Relaxed point defects in GeSi9 (R-3m)

Each is one defect in a periodic cell, named by the atoms that it adds and removes. Nearby atoms may have rearranged, and its site needn't be the most stable one. Unless it was free, the lattice is the bulk crystal's, which may come from another functional.

One interstitial Si atom (Ge32Si289, charge +1, atomic moments summing to 0.2 μB), loosely relaxed in r2SCAN:
321
Lattice="-15.4595 0 0 -7.7298 -13.3884 0 -7.7298 4.4628 31.5484" pbc="T T T"
Ge -15.456 -11.156 0.449
Ge -11.606 -11.151 0.447
Ge -19.283 -11.138 0.421
Ge -7.794 -11.127 0.421
Ge -17.39 -7.812 0.446
Ge -13.53 -7.813 0.449
Ge -9.674 -7.813 0.447
Ge -15.46 -4.477 0.449
Ge -11.602 -4.476 0.445
Ge -7.733 -4.464 0.446
Ge -3.864 -4.464 0.449
Ge -13.534 -1.194 0.418
Ge -5.797 -1.117 0.446
Ge -5.799 -7.795 0.451
Ge -9.65 -1.126 0.451
Ge -1.942 -1.123 0.452
Si -21.284 -12.286 1.942
Si -15.443 -11.161 2.85
Si -11.62 -11.162 2.848
Si -17.391 -7.798 2.848
Si -13.532 -7.811 2.849
Si -9.668 -7.797 2.846
Si -5.797 -7.785 2.849
Si -15.474 -4.478 2.848
Si -11.586 -4.475 2.844
Si -7.731 -4.462 2.847
Si -3.869 -4.459 2.849
Si -9.645 -1.123 2.849
Si -5.799 -1.12 2.847
Si -1.948 -1.122 2.848
Si -19.276 -11.122 2.887
Si -7.797 -11.108 2.895
Si -13.529 -1.202 2.884
Si -17.322 -10.007 3.646
Si -13.533 -10.04 3.631
Si -19.321 -6.688 3.628
Si -15.464 -6.701 3.63
Si -11.602 -6.699 3.628
Si -7.739 -6.691 3.63
Si -17.396 -3.351 3.63
Si -9.666 -3.354 3.63
Si -5.801 -3.348 3.626
Si -15.484 -0.012 3.649
Si -11.575 -0.017 3.648
Si -7.724 0.001 3.628
Si -3.874 -0.001 3.629
Si -21.261 -10.008 3.654
Si -9.744 -10.009 3.652
Si -13.535 -3.433 3.66
Si -21.26 -10.042 6.011
Si -17.389 -10.039 5.998
Si -13.534 -10.043 5.988
Si -9.676 -10.041 6.004
Si -19.327 -6.696 5.985
Si -15.466 -6.7 5.988
Si -11.6 -6.697 5.988
Si -7.735 -6.695 5.987
Si -17.399 -3.353 5.986
Si -13.533 -3.362 6.01
Si -9.666 -3.351 5.986
Si -5.802 -3.349 5.984
Si -15.462 -0.004 6.011
Si -11.598 0 6.006
Si -7.732 -0.002 5.985
Si -3.873 -0.002 5.985
Si -21.261 -12.274 6.773
Si -17.391 -12.273 6.767
Si -13.533 -12.274 6.766
Si -9.675 -12.276 6.767
Si -19.323 -8.925 6.769
Si -15.461 -8.927 6.774
Si -11.609 -8.926 6.775
Si -7.742 -8.925 6.766
Si -17.396 -5.583 6.766
Si -13.535 -5.594 6.779
Si -9.669 -5.582 6.766
Si -5.802 -5.582 6.763
Si -15.469 -2.243 6.769
Si -11.599 -2.239 6.764
Si -7.735 -2.234 6.764
Si -3.871 -2.234 6.762
Si -23.195 -8.926 9.123
Si -19.329 -8.926 9.125
Si -15.463 -8.927 9.13
Si -11.603 -8.926 9.13
Si -21.26 -5.581 9.12
Si -17.397 -5.581 9.122
Si -13.531 -5.587 9.132
Si -9.667 -5.581 9.123
Si -19.328 -2.233 9.119
Si -15.464 -2.234 9.125
Si -11.6 -2.234 9.123
Si -7.734 -2.233 9.121
Si -17.395 1.112 9.124
Si -13.531 1.113 9.129
Si -9.665 1.112 9.124
Si -5.802 1.113 9.123
Si -23.194 -11.158 9.899
Si -19.328 -11.159 9.898
Si -15.464 -11.16 9.902
Si -11.6 -11.16 9.899
Si -21.263 -7.811 9.9
Si -17.396 -7.811 9.902
Si -13.534 -7.815 9.912
Si -9.669 -7.812 9.902
Si -19.329 -4.464 9.899
Si -15.464 -4.468 9.9
Si -11.6 -4.466 9.901
Si -7.734 -4.466 9.897
Si -17.397 -1.119 9.9
Si -13.532 -1.12 9.901
Si -9.667 -1.12 9.899
Si -5.802 -1.119 9.899
Si -23.193 -11.158 12.255
Si -19.327 -11.158 12.255
Si -15.462 -11.159 12.257
Si -11.598 -11.159 12.256
Si -21.26 -7.811 12.256
Si -17.394 -7.811 12.257
Si -13.529 -7.812 12.264
Si -9.664 -7.811 12.258
Si -19.327 -4.464 12.255
Si -15.463 -4.464 12.256
Si -11.598 -4.464 12.257
Si -7.733 -4.464 12.254
Si -17.395 -1.117 12.256
Si -13.529 -1.118 12.256
Si -9.665 -1.117 12.256
Si -5.8 -1.117 12.255
Si -25.126 -10.043 13.032
Si -21.261 -10.043 13.03
Si -17.395 -10.043 13.032
Si -13.53 -10.044 13.034
Si -23.192 -6.695 13.032
Si -19.328 -6.696 13.033
Si -15.463 -6.695 13.033
Si -11.597 -6.695 13.035
Si -21.261 -3.349 13.031
Si -17.396 -3.349 13.032
Si -13.531 -3.349 13.033
Si -9.665 -3.349 13.032
Si -19.328 -0.002 13.032
Si -15.462 -0.002 13.031
Si -11.598 -0.001 13.031
Si -7.733 -0.003 13.033
Si -25.123 -10.042 15.387
Si -21.257 -10.042 15.385
Si -17.393 -10.043 15.387
Si -13.528 -10.044 15.389
Si -23.19 -6.695 15.388
Si -19.326 -6.695 15.388
Si -15.461 -6.695 15.388
Si -11.595 -6.694 15.39
Si -21.258 -3.348 15.387
Si -17.392 -3.348 15.387
Si -13.528 -3.349 15.388
Si -9.662 -3.348 15.388
Si -19.324 -0.001 15.387
Si -15.461 -0.001 15.387
Si -11.596 -0.001 15.386
Si -7.731 -0.001 15.388
Si -23.191 -8.928 16.162
Si -19.326 -8.927 16.163
Si -15.461 -8.928 16.163
Si -11.596 -8.927 16.164
Si -21.259 -5.58 16.164
Si -17.394 -5.58 16.164
Si -13.529 -5.581 16.164
Si -9.663 -5.58 16.165
Si -19.326 -2.233 16.163
Si -15.46 -2.233 16.163
Si -11.596 -2.233 16.162
Si -7.731 -2.233 16.164
Si -17.393 1.115 16.163
Si -13.529 1.114 16.161
Si -9.664 1.114 16.163
Si -5.798 1.113 16.164
Si -23.189 -8.926 18.517
Si -19.324 -8.926 18.518
Si -15.459 -8.927 18.519
Si -11.595 -8.927 18.519
Si -21.256 -5.58 18.52
Si -17.392 -5.579 18.519
Si -13.526 -5.579 18.519
Si -9.661 -5.58 18.519
Si -19.324 -2.232 18.518
Si -15.459 -2.233 18.518
Si -11.595 -2.232 18.517
Si -7.729 -2.233 18.52
Si -17.39 1.114 18.518
Si -13.526 1.115 18.515
Si -9.662 1.114 18.518
Si -5.796 1.114 18.519
Si -25.122 -7.812 19.292
Si -21.257 -7.812 19.294
Si -17.392 -7.811 19.292
Si -13.528 -7.811 19.294
Si -23.189 -4.465 19.296
Si -19.325 -4.464 19.294
Si -15.46 -4.464 19.293
Si -11.594 -4.463 19.293
Si -21.257 -1.117 19.294
Si -17.392 -1.118 19.294
Si -13.527 -1.115 19.289
Si -9.663 -1.118 19.294
Si -19.323 2.229 19.293
Si -15.458 2.23 19.29
Si -11.595 2.229 19.292
Si -7.73 2.229 19.292
Si -25.12 -7.811 21.647
Si -21.256 -7.811 21.65
Si -17.392 -7.811 21.647
Si -13.526 -7.811 21.649
Si -15.46 -4.463 21.648
Si -11.594 -4.464 21.648
Si -21.255 -1.117 21.65
Si -17.39 -1.117 21.649
Si -13.526 -1.114 21.643
Si -9.661 -1.117 21.65
Si -19.324 2.23 21.648
Si -15.457 2.229 21.645
Si -11.596 2.23 21.646
Si -7.73 2.229 21.648
Si -23.189 -4.464 21.652
Si -19.324 -4.465 21.65
Si -25.119 -10.045 22.417
Si -21.257 -10.043 22.423
Si -17.395 -10.044 22.419
Si -13.528 -10.045 22.423
Si -23.19 -6.697 22.426
Si -19.324 -6.696 22.426
Si -15.461 -6.695 22.421
Si -11.594 -6.696 22.423
Si -21.257 -3.349 22.426
Si -17.393 -3.348 22.425
Si -13.528 -3.345 22.415
Si -9.663 -3.349 22.426
Si -19.324 -0.002 22.425
Si -15.458 -0.002 22.422
Si -11.595 -0.002 22.423
Si -7.729 -0.002 22.426
Si -27.052 -6.695 24.778
Si -23.188 -6.695 24.782
Si -19.325 -6.696 24.782
Si -15.462 -6.694 24.776
Si -25.122 -3.348 24.783
Si -21.256 -3.349 24.782
Si -17.392 -3.348 24.782
Si -13.526 -3.338 24.768
Si -23.189 -0.002 24.782
Si -19.322 -0.002 24.782
Si -15.455 0 24.777
Si -11.596 -0.001 24.779
Si -21.257 3.343 24.779
Si -17.383 3.342 24.771
Si -13.527 3.345 24.78
Si -9.668 3.342 24.773
Si -27.049 -8.933 25.54
Si -15.466 -8.93 25.541
Si -13.528 -5.571 25.535
Si -23.188 -8.928 25.558
Si -19.326 -8.928 25.558
Si -25.122 -5.581 25.559
Si -21.257 -5.58 25.562
Si -17.393 -5.58 25.559
Si -23.19 -2.234 25.561
Si -19.325 -2.234 25.561
Si -15.46 -2.231 25.554
Si -11.596 -2.232 25.558
Si -21.256 1.112 25.559
Si -17.389 1.112 25.554
Si -13.526 1.115 25.56
Si -9.664 1.112 25.557
Si -27.035 -8.94 27.895
Si -23.186 -8.93 27.917
Si -19.329 -8.93 27.917
Si -15.476 -8.936 27.896
Si -25.121 -5.579 27.919
Si -21.259 -5.58 27.921
Si -17.394 -5.578 27.917
Si -13.528 -5.551 27.889
Si -23.19 -2.235 27.92
Si -19.324 -2.234 27.92
Si -15.459 -2.226 27.913
Si -11.596 -2.228 27.917
Si -21.256 1.112 27.918
Si -17.387 1.111 27.913
Si -13.525 1.116 27.919
Si -9.667 1.11 27.916
Si -28.984 -7.803 28.555
Si -25.122 -7.813 28.687
Si -21.259 -7.812 28.695
Si -17.396 -7.812 28.684
Si -27.055 -4.463 28.687
Si -23.191 -4.465 28.698
Si -19.327 -4.465 28.696
Si -15.463 -4.458 28.68
Si -25.122 -1.12 28.696
Si -21.259 -1.12 28.695
Si -17.393 -1.118 28.695
Si -13.528 -1.116 28.696
Si -23.193 2.226 28.682
Si -19.321 2.224 28.681
Si -15.46 2.228 28.696
Si -11.594 2.229 28.697
Ge -28.999 -7.825 30.972
Ge -25.095 -7.835 31.089
Ge -21.259 -7.815 31.096
Ge -17.43 -7.836 31.085
Ge -23.19 -4.465 31.1
Ge -19.33 -4.464 31.096
Ge -27.064 -4.433 31.089
Ge -15.454 -4.428 31.082
Ge -25.126 -1.117 31.097
Ge -21.26 -1.123 31.097
Ge -17.391 -1.117 31.097
Ge -13.527 -1.106 31.099
Ge -23.232 2.208 31.082
Ge -19.288 2.214 31.082
Ge -15.451 2.226 31.097
Ge -11.599 2.227 31.098

One interstitial Si atom (Ge32Si289, charge -1, atomic moments summing to 0.2 μB), loosely relaxed in r2SCAN:
321
Lattice="-15.4595 0 0 -7.7298 -13.3884 0 -7.7298 4.4628 31.5484" pbc="T T T"
Ge -19.333 -11.155 0.445
Ge -15.467 -11.157 0.442
Ge -7.738 -11.157 0.445
Ge -11.602 -11.146 0.435
Ge -13.536 -7.812 0.444
Ge -9.68 -7.818 0.437
Ge -11.608 -4.466 0.443
Ge -7.755 -4.461 0.414
Ge -3.901 -4.453 0.439
Ge -13.535 -1.119 0.444
Ge -9.67 -1.116 0.443
Ge -5.81 -1.109 0.408
Ge -1.936 -1.114 0.449
Ge -17.399 -7.811 0.455
Ge -5.807 -7.817 0.453
Ge -15.465 -4.461 0.453
Si -19.327 -11.154 2.846
Si -15.461 -11.163 2.844
Si -7.733 -11.16 2.847
Si -11.579 -11.105 2.834
Si -9.713 -7.86 2.836
Si -13.548 -7.806 2.847
Si -11.605 -4.47 2.844
Si -7.874 -4.534 2.793
Si -3.79 -4.503 2.832
Si -13.532 -1.121 2.847
Si -9.681 -1.116 2.843
Si -1.946 -1.098 2.849
Si -5.802 -0.985 2.789
Si -17.389 -7.829 2.856
Si -5.828 -7.804 2.852
Si -15.434 -4.455 2.852
Si -17.387 -10.055 3.619
Si -21.265 -10.042 3.617
Si -13.532 -10.038 3.615
Si -9.664 -10.048 3.622
Si -19.341 -6.715 3.632
Si -15.471 -6.692 3.615
Si -11.613 -6.706 3.613
Si -7.81 -6.75 3.596
Si -13.517 -3.354 3.618
Si -17.366 -3.333 3.622
Si -9.701 -3.345 3.617
Si -15.463 -0.002 3.614
Si -11.608 0.002 3.615
Si -7.758 -0.001 3.617
Si -3.86 0.079 3.592
Si -5.943 -4.712 4.021
Si -4.707 -2.571 4.04
Si -13.531 -10.05 5.973
Si -21.262 -10.043 5.978
Si -17.394 -10.049 5.977
Si -9.665 -10.048 5.979
Si -19.314 -6.704 5.988
Si -15.461 -6.699 5.973
Si -11.601 -6.701 5.973
Si -7.746 -6.712 5.96
Si -17.381 -3.357 5.982
Si -13.528 -3.351 5.976
Si -9.677 -3.361 5.972
Si -15.464 -0.005 5.975
Si -11.599 -0.005 5.975
Si -7.732 -0.002 5.971
Si -3.862 0.009 5.956
Si -5.805 -3.356 6.079
Si -7.759 -2.231 6.738
Si -3.846 -2.222 6.745
Si -21.262 -12.277 6.753
Si -17.395 -12.281 6.754
Si -13.525 -12.282 6.75
Si -9.666 -12.275 6.759
Si -19.325 -8.934 6.761
Si -15.462 -8.932 6.752
Si -11.6 -8.933 6.751
Si -7.74 -8.934 6.76
Si -17.386 -5.588 6.762
Si -13.53 -5.585 6.751
Si -9.668 -5.594 6.752
Si -5.808 -5.616 6.756
Si -15.458 -2.24 6.758
Si -11.601 -2.239 6.754
Si -23.187 -8.935 9.118
Si -19.325 -8.936 9.119
Si -15.461 -8.933 9.11
Si -11.596 -8.933 9.109
Si -21.252 -5.614 9.133
Si -17.395 -5.584 9.116
Si -13.528 -5.584 9.11
Si -9.66 -5.587 9.109
Si -19.296 -2.234 9.125
Si -15.456 -2.236 9.115
Si -11.592 -2.237 9.111
Si -7.719 -2.249 9.101
Si -17.389 1.105 9.118
Si -13.527 1.109 9.111
Si -9.66 1.103 9.112
Si -5.796 1.102 9.108
Si -23.19 -11.166 9.894
Si -19.323 -11.168 9.891
Si -15.458 -11.167 9.885
Si -11.596 -11.167 9.886
Si -21.257 -7.834 9.916
Si -17.394 -7.817 9.891
Si -13.529 -7.817 9.887
Si -9.663 -7.818 9.888
Si -19.328 -4.47 9.893
Si -15.461 -4.47 9.889
Si -11.594 -4.471 9.887
Si -7.722 -4.481 9.886
Si -17.38 -1.119 9.912
Si -13.525 -1.122 9.891
Si -9.653 -1.131 9.886
Si -5.784 -1.132 9.882
Si -19.324 -11.167 12.248
Si -15.459 -11.164 12.243
Si -11.595 -11.163 12.243
Si -17.392 -7.816 12.248
Si -13.528 -7.815 12.244
Si -9.662 -7.815 12.245
Si -19.323 -4.471 12.245
Si -15.459 -4.467 12.246
Si -11.595 -4.469 12.245
Si -7.73 -4.469 12.242
Si -13.526 -1.12 12.249
Si -9.658 -1.124 12.245
Si -5.795 -1.122 12.239
Si -23.188 -11.165 12.252
Si -21.256 -7.828 12.264
Si -17.383 -1.119 12.261
Si -21.256 -10.057 13.038
Si -25.123 -10.047 13.024
Si -17.392 -10.049 13.024
Si -13.528 -10.048 13.022
Si -23.19 -6.702 13.026
Si -19.325 -6.702 13.03
Si -15.46 -6.699 13.025
Si -11.596 -6.701 13.024
Si -21.257 -3.353 13.02
Si -17.393 -3.355 13.028
Si -13.528 -3.353 13.025
Si -9.662 -3.356 13.024
Si -19.324 -0.006 13.024
Si -15.455 -0.004 13.037
Si -11.592 -0.009 13.026
Si -7.727 -0.007 13.024
Si -21.255 -10.052 15.391
Si -25.121 -10.046 15.38
Si -17.391 -10.046 15.381
Si -13.528 -10.046 15.379
Si -23.189 -6.699 15.382
Si -19.324 -6.7 15.385
Si -15.46 -6.698 15.382
Si -11.596 -6.699 15.381
Si -21.257 -3.351 15.378
Si -17.39 -3.352 15.384
Si -13.526 -3.351 15.382
Si -9.662 -3.352 15.381
Si -19.324 -0.005 15.381
Si -15.455 -0.003 15.391
Si -11.593 -0.006 15.384
Si -7.73 -0.004 15.381
Si -23.19 -8.932 16.161
Si -19.324 -8.932 16.163
Si -15.46 -8.93 16.161
Si -11.596 -8.931 16.159
Si -21.258 -5.582 16.161
Si -17.393 -5.583 16.163
Si -13.528 -5.583 16.16
Si -9.664 -5.584 16.16
Si -19.325 -2.237 16.16
Si -15.459 -2.236 16.164
Si -11.594 -2.238 16.163
Si -7.73 -2.236 16.159
Si -17.392 1.111 16.161
Si -13.524 1.108 16.171
Si -9.663 1.111 16.163
Si -5.798 1.111 16.159
Si -23.191 -8.929 18.518
Si -19.324 -8.93 18.519
Si -15.461 -8.929 18.518
Si -11.595 -8.929 18.516
Si -21.258 -5.584 18.517
Si -17.392 -5.582 18.52
Si -13.528 -5.582 18.517
Si -9.663 -5.582 18.516
Si -19.325 -2.234 18.517
Si -15.458 -2.235 18.52
Si -11.596 -2.235 18.52
Si -7.732 -2.235 18.516
Si -17.391 1.112 18.518
Si -13.525 1.11 18.524
Si -9.663 1.112 18.52
Si -5.798 1.113 18.516
Si -25.125 -7.813 19.296
Si -21.259 -7.816 19.297
Si -17.393 -7.814 19.298
Si -13.528 -7.814 19.296
Si -23.191 -4.467 19.295
Si -19.327 -4.467 19.295
Si -15.46 -4.467 19.299
Si -11.597 -4.467 19.297
Si -21.26 -1.119 19.293
Si -17.393 -1.12 19.297
Si -13.528 -1.121 19.303
Si -9.664 -1.12 19.298
Si -19.325 2.227 19.295
Si -15.46 2.227 19.298
Si -11.595 2.227 19.302
Si -7.731 2.227 19.297
Si -21.261 -1.118 21.649
Si -25.126 -7.813 21.652
Si -21.259 -7.812 21.654
Si -17.393 -7.813 21.655
Si -13.529 -7.813 21.653
Si -23.194 -4.465 21.651
Si -19.328 -4.466 21.652
Si -15.462 -4.466 21.655
Si -11.598 -4.467 21.654
Si -17.395 -1.119 21.653
Si -13.529 -1.121 21.658
Si -9.665 -1.119 21.654
Si -19.328 2.229 21.651
Si -15.463 2.227 21.655
Si -11.596 2.227 21.658
Si -7.732 2.228 21.654
Si -25.126 -10.044 22.431
Si -21.261 -10.045 22.432
Si -17.395 -10.045 22.435
Si -13.531 -10.045 22.433
Si -23.195 -6.697 22.429
Si -19.327 -6.698 22.431
Si -15.462 -6.698 22.434
Si -11.599 -6.698 22.434
Si -17.396 -3.351 22.431
Si -13.53 -3.353 22.437
Si -9.667 -3.351 22.434
Si -21.263 -3.349 22.428
Si -19.33 -0.003 22.428
Si -15.463 -0.005 22.434
Si -11.598 -0.005 22.437
Si -7.734 -0.004 22.433
Si -27.059 -6.698 24.791
Si -23.196 -6.696 24.785
Si -19.33 -6.696 24.787
Si -15.465 -6.698 24.791
Si -13.532 -3.351 24.794
Si -25.128 -3.349 24.791
Si -21.266 -3.349 24.783
Si -17.399 -3.349 24.787
Si -23.195 -0.002 24.79
Si -19.331 -0.003 24.784
Si -15.465 -0.003 24.791
Si -11.6 -0.004 24.793
Si -21.262 3.344 24.79
Si -17.397 3.344 24.788
Si -13.532 3.345 24.789
Si -9.667 3.344 24.792
Si -27.06 -8.93 25.57
Si -23.196 -8.927 25.566
Si -19.331 -8.927 25.568
Si -15.465 -8.929 25.572
Si -25.129 -5.581 25.569
Si -21.266 -5.58 25.561
Si -17.398 -5.581 25.568
Si -13.533 -5.583 25.572
Si -23.198 -2.233 25.572
Si -19.335 -2.234 25.56
Si -15.467 -2.236 25.569
Si -11.601 -2.235 25.576
Si -21.263 1.112 25.569
Si -17.401 1.112 25.566
Si -13.534 1.113 25.571
Si -9.669 1.112 25.572
Si -27.062 -8.93 27.929
Si -23.197 -8.924 27.924
Si -19.332 -8.925 27.926
Si -15.468 -8.927 27.931
Si -25.131 -5.581 27.929
Si -21.268 -5.578 27.916
Si -17.401 -5.58 27.926
Si -13.535 -5.581 27.931
Si -23.202 -2.232 27.932
Si -19.338 -2.233 27.915
Si -15.471 -2.235 27.927
Si -11.604 -2.231 27.936
Si -21.266 1.113 27.928
Si -17.402 1.112 27.923
Si -13.537 1.114 27.93
Si -9.672 1.114 27.931
Si -28.994 -7.813 28.706
Si -25.131 -7.812 28.704
Si -21.265 -7.805 28.693
Si -17.401 -7.811 28.704
Si -27.064 -4.465 28.706
Si -23.199 -4.465 28.701
Si -19.338 -4.463 28.689
Si -15.469 -4.466 28.704
Si -25.134 -1.115 28.718
Si -21.267 -1.119 28.701
Si -17.408 -1.122 28.694
Si -13.541 -1.118 28.705
Si -23.199 2.229 28.704
Si -19.334 2.227 28.703
Si -15.472 2.232 28.694
Si -11.604 2.231 28.701
Ge -28.994 -7.81 31.107
Ge -25.129 -7.809 31.106
Ge -21.264 -7.798 31.091
Ge -17.4 -7.809 31.106
Ge -27.06 -4.46 31.108
Ge -23.199 -4.461 31.103
Ge -19.338 -4.46 31.086
Ge -15.468 -4.463 31.105
Ge -25.137 -1.11 31.127
Ge -21.269 -1.118 31.102
Ge -17.414 -1.124 31.092
Ge -13.549 -1.126 31.106
Ge -23.198 2.23 31.105
Ge -19.331 2.229 31.105
Ge -15.473 2.235 31.09
Ge -11.598 2.238 31.102
